Relaxed structures from a DFT study of the reaction CH3* → CH2* + H* (decomposition of an adsorbed fragment; the group's H moves to a surface N atom that is three or more bonds from its site, and its C atom bonds to a surface Ga atom that is two bonds from its site) at two bonded surface atoms (Ga-CH3 and N-H) on otherwise clean GaN(11-20)

They can include metastable forms and reference structures, such as a clean host or a free molecule. Learned potentials proposed many of the starting structures, and made any amorphous part.

A slab (CGa40H20N40), relaxed in r2SCAN+rVV10 with the first 32 atoms held:
101
Lattice="11.0051 0 0 0 10.3482 0 0 0 22.5" pbc="T T F"
H 3.844 2.071 6
H 9.347 2.071 6
H 1.658 4.658 6
H 7.161 4.658 6
H 3.844 7.245 6
H 9.347 7.245 6
H 1.658 9.832 6
H 7.161 9.832 6
H 1.394 2.281 6.458
H 6.897 2.281 6.458
H 4.109 4.868 6.458
H 9.611 4.868 6.458
H 1.394 7.455 6.458
H 6.897 7.455 6.458
H 4.109 10.042 6.458
H 9.611 10.042 6.458
Ga 0.917 0 7.284
Ga 6.42 0 7.284
N 0.917 1.949 7.284
N 6.42 1.949 7.284
Ga 4.585 2.587 7.284
Ga 10.088 2.587 7.284
N 4.585 4.536 7.284
N 10.088 4.536 7.284
Ga 0.917 5.174 7.284
Ga 6.42 5.174 7.284
N 0.917 7.123 7.284
N 6.42 7.123 7.284
Ga 4.585 7.761 7.284
Ga 10.088 7.761 7.284
N 4.585 9.71 7.284
N 10.088 9.71 7.284
Ga 3.646 0.026 8.867
Ga 9.147 0.026 8.869
N 3.685 1.973 8.889
N 9.188 1.972 8.89
Ga 1.854 2.616 8.869
Ga 7.358 2.622 8.871
N 1.819 4.561 8.893
N 7.307 4.565 8.905
Ga 3.652 5.201 8.873
Ga 9.14 5.199 8.87
N 3.685 7.145 8.89
N 9.189 7.145 8.888
Ga 1.854 7.787 8.87
Ga 7.357 7.784 8.87
N 1.816 9.734 8.89
N 7.319 9.732 8.886
Ga 4.61 2.611 10.446
N 6.435 7.153 10.448
Ga 0.899 0.029 10.454
Ga 6.414 0.028 10.456
N 0.934 1.981 10.456
N 6.443 1.979 10.459
Ga 10.097 2.615 10.459
N 4.577 4.561 10.471
N 10.066 4.565 10.456
Ga 0.896 5.205 10.455
Ga 6.42 5.206 10.516
N 0.929 7.154 10.455
Ga 4.605 7.793 10.451
Ga 10.092 7.787 10.46
N 4.57 9.744 10.451
N 10.069 9.739 10.454
Ga 3.649 0.016 12.089
Ga 9.151 0.016 12.097
N 3.668 1.974 12.058
N 9.176 1.962 12.072
Ga 1.847 2.615 12.092
Ga 7.364 2.627 12.102
N 1.846 4.561 12.066
N 7.303 4.562 12.117
Ga 3.661 5.222 12.052
Ga 9.128 5.183 12.098
N 3.659 7.147 12.058
N 9.168 7.133 12.069
Ga 1.844 7.789 12.094
Ga 7.335 7.757 12.106
N 1.83 9.734 12.062
N 7.342 9.714 12.054
Ga 0.739 0.148 13.441
Ga 6.242 0.106 13.424
Ga 4.778 2.667 13.426
Ga 10.273 2.729 13.443
Ga 0.723 5.33 13.417
Ga 4.786 7.904 13.416
Ga 10.258 7.905 13.442
N 6.433 1.919 13.63
N 4.597 4.538 13.626
N 10.082 4.538 13.632
N 0.93 7.135 13.647
N 6.418 7.131 13.631
N 4.557 9.717 13.639
N 10.077 9.718 13.646
N 0.943 1.96 13.651
Ga 6.528 5.257 13.841
H 4.098 4.793 14.479
H 7.214 3.524 15.606
C 7.22 4.613 15.551
H 8.242 4.966 15.687
H 6.607 5.017 16.361

A slab (CGa40H20N40), relaxed in r2SCAN+rVV10 with the first 32 atoms held:
101
Lattice="11.0051 0 0 0 10.3482 0 0 0 22.5" pbc="T T F"
H 3.844 2.071 6
H 9.347 2.071 6
H 1.658 4.658 6
H 7.161 4.658 6
H 3.844 7.245 6
H 9.347 7.245 6
H 1.658 9.832 6
H 7.161 9.832 6
H 1.394 2.281 6.458
H 6.897 2.281 6.458
H 4.109 4.868 6.458
H 9.611 4.868 6.458
H 1.394 7.455 6.458
H 6.897 7.455 6.458
H 4.109 10.042 6.458
H 9.611 10.042 6.458
Ga 0.917 0 7.284
Ga 6.42 0 7.284
N 0.917 1.949 7.284
N 6.42 1.949 7.284
Ga 4.585 2.587 7.284
Ga 10.088 2.587 7.284
N 4.585 4.536 7.284
N 10.088 4.536 7.284
Ga 0.917 5.174 7.284
Ga 6.42 5.174 7.284
N 0.917 7.123 7.284
N 6.42 7.123 7.284
Ga 4.585 7.761 7.284
Ga 10.088 7.761 7.284
N 4.585 9.71 7.284
N 10.088 9.71 7.284
Ga 3.636 0.031 8.864
Ga 9.156 0.029 8.87
N 3.681 1.973 8.889
N 9.192 1.975 8.892
Ga 1.848 2.627 8.875
Ga 7.363 2.622 8.861
N 1.801 4.569 8.898
N 7.324 4.566 8.882
Ga 3.628 5.194 8.867
Ga 9.164 5.193 8.885
N 3.685 7.143 8.887
N 9.193 7.141 8.897
Ga 1.85 7.784 8.873
Ga 7.366 7.785 8.859
N 1.815 9.73 8.89
N 7.322 9.729 8.887
Ga 6.398 0.032 10.437
N 6.426 1.974 10.439
Ga 4.59 2.614 10.45
Ga 6.393 5.204 10.449
N 6.418 7.161 10.45
Ga 4.584 7.803 10.441
Ga 0.916 0.03 10.466
N 0.952 1.977 10.463
Ga 10.124 2.602 10.461
N 4.569 4.56 10.455
N 10.104 4.556 10.485
Ga 0.945 5.202 10.546
N 0.947 7.156 10.461
Ga 10.121 7.783 10.46
N 10.079 9.734 10.451
N 4.557 9.751 10.463
N 9.178 1.964 12.048
Ga 7.382 2.637 12.036
N 7.307 4.569 11.98
Ga 7.379 7.781 12.011
N 7.339 9.716 12.043
Ga 3.632 0.032 12.105
Ga 9.162 0.024 12.083
N 3.664 1.983 12.093
Ga 1.825 2.672 12.127
N 1.859 4.579 12.112
Ga 3.66 5.189 12.066
Ga 9.16 5.178 12.063
N 3.686 7.131 12.066
N 9.168 7.124 12.068
Ga 1.82 7.749 12.133
N 1.833 9.727 12.082
Ga 0.689 0.144 13.429
Ga 6.267 0.164 13.396
Ga 4.795 2.685 13.424
Ga 4.723 7.926 13.401
Ga 10.311 7.882 13.43
Ga 10.191 2.755 13.512
N 0.848 1.963 13.616
N 6.474 1.97 13.619
N 4.772 4.57 13.643
N 6.423 7.112 13.632
N 10.029 9.697 13.643
Ga 6.715 5.129 13.739
N 0.94 7.138 13.675
N 4.606 9.728 13.651
N 9.597 4.488 13.814
Ga 1.274 5.311 14.237
H 6.901 7.537 14.428
H 4.22 4.823 14.468
C 8.49 4.829 14.75
H 8.72 5.783 15.249
H 8.383 4.091 15.546

A slab (CGa40H20N40), relaxed in r2SCAN+rVV10 with the first 32 atoms held:
101
Lattice="11.0051 0 0 0 10.3482 0 0 0 22.5" pbc="T T F"
H 3.844 2.071 6
H 9.347 2.071 6
H 1.658 4.658 6
H 7.161 4.658 6
H 3.844 7.245 6
H 9.347 7.245 6
H 1.658 9.832 6
H 7.161 9.832 6
H 1.394 2.281 6.458
H 6.897 2.281 6.458
H 4.109 4.868 6.458
H 9.611 4.868 6.458
H 1.394 7.455 6.458
H 6.897 7.455 6.458
H 4.109 10.042 6.458
H 9.611 10.042 6.458
Ga 0.917 0 7.284
Ga 6.42 0 7.284
N 0.917 1.949 7.284
N 6.42 1.949 7.284
Ga 4.585 2.587 7.284
Ga 10.088 2.587 7.284
N 4.585 4.536 7.284
N 10.088 4.536 7.284
Ga 0.917 5.174 7.284
Ga 6.42 5.174 7.284
N 0.917 7.123 7.284
N 6.42 7.123 7.284
Ga 4.585 7.761 7.284
Ga 10.088 7.761 7.284
N 4.585 9.71 7.284
N 10.088 9.71 7.284
Ga 3.649 0.034 8.87
Ga 9.15 0.027 8.871
N 3.692 1.978 8.897
N 9.184 1.973 8.889
Ga 1.861 2.614 8.865
Ga 7.352 2.618 8.863
N 1.819 4.56 8.886
N 7.309 4.563 8.887
Ga 3.649 5.198 8.866
Ga 9.141 5.199 8.865
N 3.69 7.144 8.894
N 9.191 7.146 8.892
Ga 1.859 7.788 8.871
Ga 7.36 7.788 8.877
N 1.819 9.734 8.891
N 7.321 9.732 8.897
N 0.933 1.975 10.447
N 6.421 1.951 10.442
N 10.073 4.566 10.444
Ga 0.9 5.207 10.446
Ga 0.913 0.025 10.463
Ga 6.407 0 10.474
Ga 4.591 2.61 10.491
Ga 10.103 2.615 10.451
N 4.575 4.564 10.454
Ga 6.406 5.228 10.469
N 0.94 7.159 10.463
N 6.443 7.176 10.474
Ga 4.602 7.796 10.461
Ga 10.101 7.79 10.461
N 4.567 9.74 10.454
N 10.075 9.741 10.459
Ga 7.347 2.647 11.985
N 1.837 4.556 12.047
N 7.33 4.555 12.002
Ga 3.657 5.218 12.034
Ga 3.674 0.015 12.105
Ga 9.16 0.014 12.1
N 3.684 1.961 12.077
N 9.153 1.961 12.061
Ga 1.859 2.603 12.076
Ga 9.136 5.196 12.075
N 9.177 7.147 12.074
N 3.687 7.155 12.081
Ga 1.867 7.787 12.109
N 1.848 9.73 12.08
N 7.332 9.74 12.124
Ga 7.34 7.727 12.173
Ga 0.744 0.155 13.444
Ga 10.265 2.742 13.414
Ga 0.724 5.321 13.406
Ga 4.87 7.855 13.442
Ga 10.278 7.905 13.448
Ga 6.292 0.223 13.51
N 0.923 1.967 13.624
N 6.403 2.164 13.648
N 4.521 4.526 13.59
N 10.066 4.551 13.624
N 4.669 9.693 13.613
Ga 6.458 5.008 13.715
N 6.454 6.941 13.69
N 0.942 7.124 13.653
N 10.083 9.719 13.655
Ga 4.43 2.594 13.758
H 4.082 4.928 14.417
C 6.942 3.176 14.646
H 8.022 3.066 14.791
H 3.871 2.094 15.105
H 6.464 3.037 15.62

A slab (CGa40H20N40), relaxed in r2SCAN+rVV10 with the first 32 atoms held:
101
Lattice="11.0051 0 0 0 10.3482 0 0 0 22.5" pbc="T T F"
H 3.844 2.071 6
H 9.347 2.071 6
H 1.658 4.658 6
H 7.161 4.658 6
H 3.844 7.245 6
H 9.347 7.245 6
H 1.658 9.832 6
H 7.161 9.832 6
H 1.394 2.281 6.458
H 6.897 2.281 6.458
H 4.109 4.868 6.458
H 9.611 4.868 6.458
H 1.394 7.455 6.458
H 6.897 7.455 6.458
H 4.109 10.042 6.458
H 9.611 10.042 6.458
Ga 0.917 0 7.284
Ga 6.42 0 7.284
N 0.917 1.949 7.284
N 6.42 1.949 7.284
Ga 4.585 2.587 7.284
Ga 10.088 2.587 7.284
N 4.585 4.536 7.284
N 10.088 4.536 7.284
Ga 0.917 5.174 7.284
Ga 6.42 5.174 7.284
N 0.917 7.123 7.284
N 6.42 7.123 7.284
Ga 4.585 7.761 7.284
Ga 10.088 7.761 7.284
N 4.585 9.71 7.284
N 10.088 9.71 7.284
Ga 3.649 0.042 8.872
Ga 9.151 0.03 8.873
N 3.699 1.981 8.894
N 9.182 1.974 8.885
Ga 1.868 2.609 8.867
Ga 7.35 2.617 8.865
N 1.817 4.558 8.885
N 7.309 4.565 8.89
Ga 3.648 5.19 8.868
Ga 9.142 5.197 8.865
N 3.69 7.14 8.889
N 9.19 7.146 8.895
Ga 1.86 7.79 8.867
Ga 7.361 7.79 8.872
N 1.819 9.733 8.893
N 7.319 9.731 8.901
N 0.934 1.976 10.442
N 6.424 1.958 10.445
Ga 10.113 2.615 10.443
N 10.07 4.57 10.447
Ga 0.903 5.2 10.448
Ga 4.594 7.807 10.442
Ga 0.916 0.03 10.467
Ga 6.4 0.014 10.474
Ga 4.581 2.6 10.523
N 4.572 4.559 10.453
Ga 6.396 5.208 10.47
N 0.945 7.155 10.461
N 6.435 7.168 10.485
Ga 10.113 7.794 10.454
N 4.565 9.742 10.459
N 10.074 9.74 10.463
N 9.172 1.968 12.04
Ga 7.356 2.631 11.995
N 1.835 4.551 12.046
N 7.319 4.56 12.016
Ga 9.156 0.028 12.105
Ga 3.667 0.057 12.113
N 3.682 1.971 12.089
Ga 1.877 2.593 12.083
Ga 3.665 5.173 12.051
Ga 9.133 5.193 12.077
N 3.697 7.133 12.059
N 9.176 7.15 12.078
Ga 1.874 7.786 12.099
Ga 7.372 7.783 12.082
N 1.849 9.725 12.088
N 7.318 9.754 12.13
Ga 0.744 0.16 13.449
Ga 10.256 2.749 13.411
Ga 0.733 5.31 13.408
Ga 4.799 7.875 13.392
Ga 10.309 7.911 13.433
Ga 6.268 0.279 13.542
N 0.907 1.971 13.622
N 4.527 4.567 13.621
N 10.061 4.563 13.629
N 0.96 7.116 13.647
N 4.676 9.681 13.615
N 6.512 2.137 13.665
Ga 6.43 4.863 13.727
N 6.453 6.944 13.693
N 10.08 9.714 13.655
Ga 4.194 2.509 14.134
H 4.101 5.019 14.43
H 6.914 7.35 14.509
C 6.986 3.111 14.682
H 8.065 3.058 14.874
H 6.459 2.982 15.632
